Relaxed structures from a DFT study of these cases:
- methoxo(methyl)bis(methylcyclopentadienyl)hafnium adsorbed on a full inhibitor layer of butylphosphonic acid (bound by BuPO3H2 → PC4H10O3* + ½ H2; 5.7 per nm²) on bare Ru(0001)
- the reaction [C4H10O3P]H* + Hf(MeCp)2Me(OMe) → [C4H10O3P]Hf(MeCp)2(OMe)* + CH4 (Hf(MeCp)2Me(OMe) = methoxo(methyl)bis(methylcyclopentadienyl)hafnium) at a full inhibitor layer of butylphosphonic acid (bound by BuPO3H2 → PC4H10O3* + ½ H2; 5.7 per nm²) on bare Ru(0001)
- the reaction Hf(MeCp)2Me(OMe) → Hf(MeCp)2(OMe)* + Me* (Hf(MeCp)2Me(OMe) = methoxo(methyl)bis(methylcyclopentadienyl)hafnium) at a full inhibitor layer of butylphosphonic acid (bound by BuPO3H2 → PC4H10O3* + ½ H2; 5.7 per nm²) on bare Ru(0001)
- the reaction Hf(MeCp)2Me(OMe) → C14H19HfO* + H* (by C-H scission; Hf(MeCp)2Me(OMe) = methoxo(methyl)bis(methylcyclopentadienyl)hafnium) at a full inhibitor layer of butylphosphonic acid (bound by BuPO3H2 → PC4H10O3* + ½ H2; 5.7 per nm²) on bare Ru(0001)
- methoxo(methyl)bis(methylcyclopentadienyl)hafnium adsorbed on a full inhibitor layer of butylphosphonic acid (bound by BuPO3H2 → PC4H10O3* + ½ H2; 5.7 per nm²), less one molecule per cell, on bare Ru(0001)
- the reaction Hf(MeCp)2Me(OMe) → C14H19HfO* + H* (by C-H scission; Hf(MeCp)2Me(OMe) = methoxo(methyl)bis(methylcyclopentadienyl)hafnium) at a full inhibitor layer of butylphosphonic acid (bound by BuPO3H2 → PC4H10O3* + ½ H2; 5.7 per nm²), less one molecule per cell, on bare Ru(0001)
- the reaction [C4H10O3P]H* + Hf(MeCp)2Me(OMe) → [C4H10O3P]Hf(MeCp)2(OMe)* + CH4 (Hf(MeCp)2Me(OMe) = methoxo(methyl)bis(methylcyclopentadienyl)hafnium) at a full inhibitor layer of butylphosphonic acid (bound by BuPO3H2 → PC4H10O3* + ½ H2; 5.7 per nm²), less one molecule per cell, on bare Ru(0001)
- the reaction Hf(MeCp)2Me(OMe) → Hf(MeCp)2(OMe)* + Me* (Hf(MeCp)2Me(OMe) = methoxo(methyl)bis(methylcyclopentadienyl)hafnium) at a full inhibitor layer of butylphosphonic acid (bound by BuPO3H2 → PC4H10O3* + ½ H2; 5.7 per nm²), less one molecule per cell, on bare Ru(0001)

They can include metastable forms and reference structures, such as a clean host or a free molecule. Learned potentials proposed many of the starting structures, and made any amorphous part.

A slab (C32H80O24P8Ru100), relaxed in r2SCAN+rVV10 with the first 50 atoms held:
244
Lattice="13.485 0 0 -6.7425 11.6784 0 0 0 30" pbc="T T F"
Ru 0 1.557 6
Ru 2.697 1.557 6
Ru 5.394 1.557 6
Ru 8.091 1.557 6
Ru 10.788 1.557 6
Ru -1.349 3.893 6
Ru 1.348 3.893 6
Ru 4.045 3.893 6
Ru 6.742 3.893 6
Ru 9.439 3.893 6
Ru -2.697 6.229 6
Ru 0 6.229 6
Ru 2.697 6.229 6
Ru 5.394 6.229 6
Ru 8.091 6.229 6
Ru -4.046 8.564 6
Ru -1.349 8.564 6
Ru 1.348 8.564 6
Ru 4.045 8.564 6
Ru 6.742 8.564 6
Ru -5.394 10.9 6
Ru -2.697 10.9 6
Ru 0 10.9 6
Ru 2.697 10.9 6
Ru 5.394 10.9 6
Ru 1.348 0.779 8.126
Ru 4.045 0.779 8.126
Ru 6.742 0.779 8.126
Ru 9.439 0.779 8.126
Ru 12.136 0.779 8.126
Ru 0 3.114 8.126
Ru 2.697 3.114 8.126
Ru 5.394 3.114 8.126
Ru 8.091 3.114 8.126
Ru 10.788 3.114 8.126
Ru -1.349 5.45 8.126
Ru 1.348 5.45 8.126
Ru 4.045 5.45 8.126
Ru 6.742 5.45 8.126
Ru 9.439 5.45 8.126
Ru -2.697 7.786 8.126
Ru 0 7.786 8.126
Ru 2.697 7.786 8.126
Ru 5.394 7.786 8.126
Ru 8.091 7.786 8.126
Ru -4.046 10.121 8.126
Ru -1.349 10.121 8.126
Ru 1.348 10.121 8.126
Ru 4.045 10.121 8.126
Ru 6.742 10.121 8.126
Ru 0 1.556 10.248
Ru 10.782 1.552 10.24
Ru -1.352 3.892 10.247
Ru 0.005 6.23 10.242
Ru 2.699 1.563 10.262
Ru 5.4 1.558 10.255
Ru 8.094 1.559 10.262
Ru 1.348 3.898 10.26
Ru 4.038 3.894 10.266
Ru 6.747 3.893 10.264
Ru 9.433 3.896 10.257
Ru -2.701 6.223 10.252
Ru 2.691 6.235 10.265
Ru 5.399 6.229 10.255
Ru 8.091 6.231 10.251
Ru -4.05 8.558 10.26
Ru -1.346 8.567 10.258
Ru 1.351 8.565 10.263
Ru 4.045 8.562 10.262
Ru 6.743 8.564 10.266
Ru -5.397 10.894 10.266
Ru -2.689 10.896 10.261
Ru 0.007 10.899 10.265
Ru 2.703 10.891 10.263
Ru 5.394 10.893 10.264
Ru 1.354 0.782 12.291
Ru 4.058 0.785 12.275
Ru 6.742 0.777 12.298
Ru 9.441 0.763 12.298
Ru 12.12 0.801 12.272
Ru -0.03 3.109 12.271
Ru 2.676 3.118 12.315
Ru 5.378 3.112 12.288
Ru 8.106 3.116 12.305
Ru 10.781 3.153 12.269
Ru -1.386 5.43 12.266
Ru 6.759 5.438 12.306
Ru 9.473 5.432 12.273
Ru 1.328 5.461 12.304
Ru 4.045 5.469 12.292
Ru -2.692 7.762 12.282
Ru -0.007 7.769 12.288
Ru 2.705 7.805 12.324
Ru 5.399 7.778 12.262
Ru 8.088 7.777 12.318
Ru -4.038 10.117 12.283
Ru -1.312 10.131 12.309
Ru 1.365 10.113 12.285
Ru 4.052 10.097 12.324
Ru 6.742 10.118 12.326
O 12.033 0.8 14.321
O -0.032 3.138 14.318
O 9.345 0.699 14.42
O 4.038 0.788 14.363
O 8.106 2.959 14.406
O 6.658 5.208 14.443
O 1.22 5.346 14.416
O -0.173 7.663 14.38
O 8.236 7.883 14.43
O -3.924 10.173 14.425
O 2.51 3.167 14.516
O 4.118 5.54 14.488
O -2.602 8.006 14.479
O -1.111 10.074 14.518
O 4.219 10.09 14.458
O 1.523 0.586 14.586
O 6.819 0.826 14.618
O 5.115 3.235 14.569
O 2.94 7.723 14.605
H -3.313 8.703 14.599
O 6.676 10.396 14.579
H -5.928 11.464 14.636
H 4.143 2.986 14.664
H 3.394 6.82 14.704
H -0.055 11.549 14.84
P 1.187 3.871 14.879
P 5.294 11.074 14.904
P -3.807 11.609 14.926
P 8.228 1.556 14.958
P 5.322 4.765 14.996
P -1.176 8.624 14.969
H 5.679 8.414 15.056
H 7.755 5.561 15.647
H 1.128 6.432 15.624
O 5.996 7.692 15.637
P 7.583 7.638 15.736
O 1.495 9.516 15.714
P 2.216 8.248 15.929
H -0.862 5.202 16.143
O 7.973 6.243 16.341
H -0.561 1.543 16.438
O 1.387 6.992 16.42
H -1.29 3.592 16.634
C 0.84 3.954 16.649
H 7.799 9.744 16.599
C 8.4 1.774 16.731
C -1.401 8.42 16.75
C 5.177 11.341 16.686
C -3.571 11.537 16.702
H 4.468 1.56 16.834
C 5.398 4.778 16.789
H 9.46 2.03 16.858
C -0.609 4.416 16.866
H -1.134 7.378 16.947
H -2.489 8.473 16.87
H -2.794 10.781 16.853
H 4.127 11.612 16.858
H 7.837 2.677 16.977
H 4.151 9.1 16.966
H 1.002 2.974 17.104
H 6.091 3.98 17.078
H 1.523 4.658 17.119
H 5.869 5.716 17.078
C 7.989 8.77 17.053
C 12.857 0.759 17.195
H 2.781 1.902 17.183
H 3.39 5.423 17.172
C 3.433 8.338 17.249
H 5.36 10.409 17.221
H -4.48 11.154 17.161
H 1.694 11.359 17.241
H 0.383 0.347 17.303
C 3.58 1.173 17.345
H 3.593 3.694 17.267
H 3.97 7.386 17.285
H -4.428 8.708 17.268
C 4.072 4.641 17.516
H -0.835 10.379 17.457
H 6.923 0.486 17.589
C 8.011 0.61 17.631
H -2.798 5.815 17.813
H 0.316 9.135 17.828
C -0.75 9.336 17.773
H 6.088 8.497 18.007
C -0.863 4.935 18.276
C 7.129 8.606 18.316
H 11.475 1.9 18.374
H -0.313 5.875 18.413
C 12.417 1.359 18.527
H 10.598 4.191 18.476
C -2.347 5.14 18.547
C 2.806 8.658 18.608
H 2.385 9.669 18.578
H 7.479 6.512 18.73
C 3.853 1.027 18.839
H -0.338 2.116 18.829
H 1.968 7.978 18.801
H 7.183 9.548 18.875
H 4.684 0.328 18.979
H -0.448 4.238 19.012
C 4.259 4.757 19.023
C 8.434 0.841 19.08
H 9.52 0.98 19.117
C -1.399 9.141 19.141
H -2.439 9.487 19.098
H 4.192 1.99 19.232
H 8.007 2.973 19.248
H 4.782 5.695 19.24
H -3.83 7.629 19.225
C 7.491 7.466 19.264
H 4.933 3.964 19.369
H -1.449 8.067 19.358
H -4.399 11.223 19.368
H 4.725 11.299 19.417
H 1.792 1.216 19.49
H 2.28 5.515 19.467
H -2.526 5.552 19.541
C 2.65 0.556 19.647
H 2.416 3.765 19.592
H 4.669 9.183 19.554
C 12.243 0.351 19.653
H 6.655 1.923 19.678
C 7.742 2.031 19.734
H 1.48 11.616 19.66
C 2.942 4.705 19.783
H 4.165 7.533 19.831
C 3.795 8.56 19.764
H 6.429 11.482 19.839
C 8.838 7.655 19.944
H 6.705 7.409 20.024
H -0.624 10.927 20.11
C -0.67 9.848 20.273
H 0.357 9.486 20.358
H -4.603 8.616 20.467
H 11.956 0.842 20.585
H 2.871 0.545 20.716
H 9.027 6.867 20.675
H 8.015 2.121 20.787
H 3.093 4.792 20.86
C 3.186 8.973 21.096
H 2.846 10.011 21.066
H -1.164 9.679 21.232
H 2.325 8.348 21.345
H 3.909 8.884 21.91

A slab (C46H100HfO25P8Ru100, net moment 1 μB), relaxed in r2SCAN+rVV10 with the first 50 atoms held:
280
Lattice="13.485 0 0 -6.7425 11.6784 0 0 0 32.5" pbc="T T F"
Ru 0 1.557 6
Ru 2.697 1.557 6
Ru 5.394 1.557 6
Ru 8.091 1.557 6
Ru 10.788 1.557 6
Ru -1.349 3.893 6
Ru 1.348 3.893 6
Ru 4.045 3.893 6
Ru 6.742 3.893 6
Ru 9.439 3.893 6
Ru -2.697 6.229 6
Ru 0 6.229 6
Ru 2.697 6.229 6
Ru 5.394 6.229 6
Ru 8.091 6.229 6
Ru -4.046 8.564 6
Ru -1.349 8.564 6
Ru 1.348 8.564 6
Ru 4.045 8.564 6
Ru 6.742 8.564 6
Ru -5.394 10.9 6
Ru -2.697 10.9 6
Ru 0 10.9 6
Ru 2.697 10.9 6
Ru 5.394 10.9 6
Ru 1.348 0.779 8.126
Ru 4.045 0.779 8.126
Ru 6.742 0.779 8.126
Ru 9.439 0.779 8.126
Ru 12.136 0.779 8.126
Ru 0 3.114 8.126
Ru 2.697 3.114 8.126
Ru 5.394 3.114 8.126
Ru 8.091 3.114 8.126
Ru 10.788 3.114 8.126
Ru -1.349 5.45 8.126
Ru 1.348 5.45 8.126
Ru 4.045 5.45 8.126
Ru 6.742 5.45 8.126
Ru 9.439 5.45 8.126
Ru -2.697 7.786 8.126
Ru 0 7.786 8.126
Ru 2.697 7.786 8.126
Ru 5.394 7.786 8.126
Ru 8.091 7.786 8.126
Ru -4.046 10.121 8.126
Ru -1.349 10.121 8.126
Ru 1.348 10.121 8.126
Ru 4.045 10.121 8.126
Ru 6.742 10.121 8.126
Ru 10.783 1.547 10.24
Ru 0.002 1.555 10.246
Ru -1.35 3.891 10.248
Ru 0.01 6.231 10.242
Ru 8.085 6.235 10.248
Ru 2.701 1.563 10.261
Ru 5.4 1.557 10.254
Ru 8.093 1.557 10.26
Ru 1.35 3.897 10.259
Ru 4.038 3.894 10.265
Ru 6.746 3.893 10.26
Ru 9.432 3.894 10.258
Ru -2.7 6.226 10.253
Ru 2.692 6.234 10.266
Ru 5.398 6.229 10.254
Ru -4.05 8.559 10.256
Ru -1.345 8.569 10.256
Ru 1.352 8.564 10.264
Ru 4.044 8.562 10.263
Ru 6.742 8.564 10.265
Ru -5.396 10.894 10.265
Ru -2.689 10.896 10.26
Ru 0.008 10.899 10.265
Ru 2.704 10.892 10.264
Ru 5.394 10.893 10.263
Ru 1.355 0.782 12.29
Ru 4.059 0.784 12.275
Ru 6.742 0.776 12.298
Ru 9.439 0.764 12.298
Ru 12.123 0.799 12.271
Ru -0.022 3.104 12.272
Ru 2.678 3.117 12.314
Ru 5.38 3.111 12.286
Ru 8.1 3.109 12.302
Ru 10.782 3.132 12.274
Ru -1.369 5.439 12.271
Ru 6.757 5.437 12.3
Ru 9.459 5.441 12.28
Ru 1.331 5.457 12.306
Ru 4.047 5.468 12.292
Ru -2.69 7.771 12.277
Ru -0.007 7.77 12.287
Ru 2.705 7.803 12.325
Ru 5.401 7.778 12.262
Ru 8.089 7.781 12.314
Ru -4.037 10.116 12.281
Ru -1.311 10.129 12.308
Ru 1.366 10.112 12.286
Ru 4.053 10.097 12.323
Ru 6.743 10.119 12.325
H 10.769 4.689 13.41
O 12.033 0.799 14.32
O -0.016 3.123 14.318
O 9.345 0.703 14.419
O 4.04 0.786 14.363
O 8.096 2.959 14.403
O 6.664 5.212 14.432
O 1.225 5.338 14.414
O -0.173 7.66 14.378
O 8.234 7.892 14.423
O -3.923 10.172 14.421
O 2.524 3.164 14.512
O 4.123 5.538 14.487
O -2.602 8.003 14.473
O -1.111 10.07 14.516
O 4.221 10.087 14.457
O 1.523 0.586 14.579
O 6.819 0.822 14.617
O 5.122 3.234 14.563
O 2.938 7.72 14.613
H -3.314 8.697 14.596
O 6.677 10.397 14.578
H -5.93 11.463 14.632
H 4.148 2.99 14.659
H 3.393 6.818 14.709
H -0.052 11.545 14.84
P 1.197 3.862 14.879
P 5.294 11.073 14.901
P -3.809 11.609 14.921
P 8.226 1.558 14.956
P 5.33 4.765 14.989
P -1.177 8.62 14.966
H 5.668 8.418 15.06
H 7.778 5.565 15.633
H 1.123 6.427 15.628
O 5.992 7.687 15.627
P 7.579 7.641 15.727
O 1.491 9.509 15.723
P 2.212 8.241 15.938
H -0.835 5.212 16.152
O 7.982 6.248 16.328
H -0.582 1.549 16.449
O 1.383 6.983 16.424
H -1.279 3.607 16.643
C 0.855 3.944 16.649
H 7.769 9.746 16.603
C 8.397 1.772 16.731
C -1.402 8.415 16.747
C 5.169 11.336 16.683
C -3.587 11.537 16.698
H 4.454 1.557 16.846
C 5.416 4.776 16.78
H 4.115 11.592 16.849
H 9.457 2.026 16.861
C -0.587 4.423 16.873
H -1.116 7.379 16.95
H -2.491 8.448 16.864
H -2.816 10.777 16.859
H 7.833 2.673 16.983
C 7.975 8.772 17.047
H 4.153 9.08 16.973
H 1.007 2.961 17.102
H 6.116 3.982 17.065
H 1.547 4.639 17.12
H 5.883 5.717 17.068
H -4.504 11.157 17.146
C 12.83 0.764 17.206
H 2.764 1.902 17.176
H 3.407 5.41 17.176
H 5.359 10.403 17.214
H 1.698 11.354 17.226
H 0.357 0.363 17.335
C 3.56 1.171 17.346
H 3.621 3.682 17.271
H 3.95 7.373 17.314
C 3.425 8.33 17.263
H -4.44 8.724 17.257
H -0.845 10.384 17.435
C 4.096 4.632 17.515
H 6.917 0.468 17.555
C 8.004 0.6 17.617
C -0.772 9.346 17.771
H -2.716 5.917 17.851
H 0.292 9.141 17.856
H 6.079 8.492 18.007
H 11.414 1.9 18.349
C -0.824 4.942 18.285
C 7.122 8.586 18.312
H -0.241 5.86 18.434
C 12.351 1.357 18.529
H 10.606 4.278 18.453
C -2.297 5.199 18.562
C 2.797 8.681 18.615
H 2.384 9.694 18.561
H 7.443 6.477 18.669
C 3.817 1.021 18.843
H 1.955 8.012 18.826
H -0.414 2.112 18.862
H 7.188 9.514 18.894
H 4.654 0.33 18.987
H -0.435 4.227 19.019
C 4.293 4.75 19.021
H -2.492 9.535 19.05
C 8.395 0.816 19.076
H 9.478 0.971 19.141
H -3.845 7.615 19.131
C -1.457 9.178 19.124
H 4.143 1.985 19.245
H 4.807 5.694 19.235
C 7.482 7.417 19.226
H 7.959 2.944 19.295
H -4.436 11.205 19.336
H 4.667 11.257 19.34
H 4.975 3.962 19.363
H -1.525 8.107 19.354
H 1.754 1.195 19.496
H 2.315 5.502 19.477
H 4.697 9.15 19.518
C 12.139 0.335 19.635
C 2.613 0.532 19.637
H 6.587 1.88 19.618
H 2.452 3.75 19.589
H -2.452 5.577 19.574
H 1.443 11.58 19.637
C 7.67 1.985 19.733
C 2.979 4.689 19.782
C 3.786 8.604 19.776
H 4.086 7.561 19.922
C 8.846 7.568 19.876
H 6.33 11.499 19.884
H 6.712 7.354 20.002
H -0.646 10.96 20.069
C -0.749 9.891 20.266
H 0.254 9.483 20.415
H 11.765 0.807 20.545
H 9.076 6.721 20.525
H -4.592 8.482 20.477
H 10.693 3.24 20.623
H 2.835 0.493 20.706
H 7.886 2.037 20.802
H 3.131 4.771 20.861
H -0.441 7.056 21.035
H 2.964 10.221 20.963
H 0.294 3.255 21.147
H 0.582 5.619 21.052
C 3.214 9.162 21.071
H -1.298 9.781 21.204
H 2.302 8.632 21.355
C 10.428 3.501 21.655
H 9.372 3.798 21.671
C 0.167 6.413 21.68
H 3.926 9.071 21.894
H -0.298 1.841 22.018
H 1.432 2.179 21.951
C 0.445 2.638 22.037
H 1.009 7.012 22.043
H -2.825 7.88 21.991
O -2.255 4.535 22.116
H 10.538 2.599 22.273
H 8.392 6.376 22.667
C -2.553 7.609 23
H 1.998 4.901 23.1
C 0.337 3.437 23.293
Hf -1.114 5.524 23.304
H -0.617 8.662 23.291
C 8.901 6.197 23.603
C 1.168 4.518 23.674
C -1.388 8.018 23.686
C -3.328 6.776 23.867
H -1.423 2.543 24.313
C -0.626 3.273 24.317
H 8.42 5.565 24.337
C 0.73 5.009 24.925
C -1.396 7.422 24.965
C -2.551 6.614 25.064
C -0.389 4.24 25.322
H 1.177 5.822 25.477
H -0.641 7.542 25.725
H -2.865 6.052 25.931
H -0.952 4.358 26.235
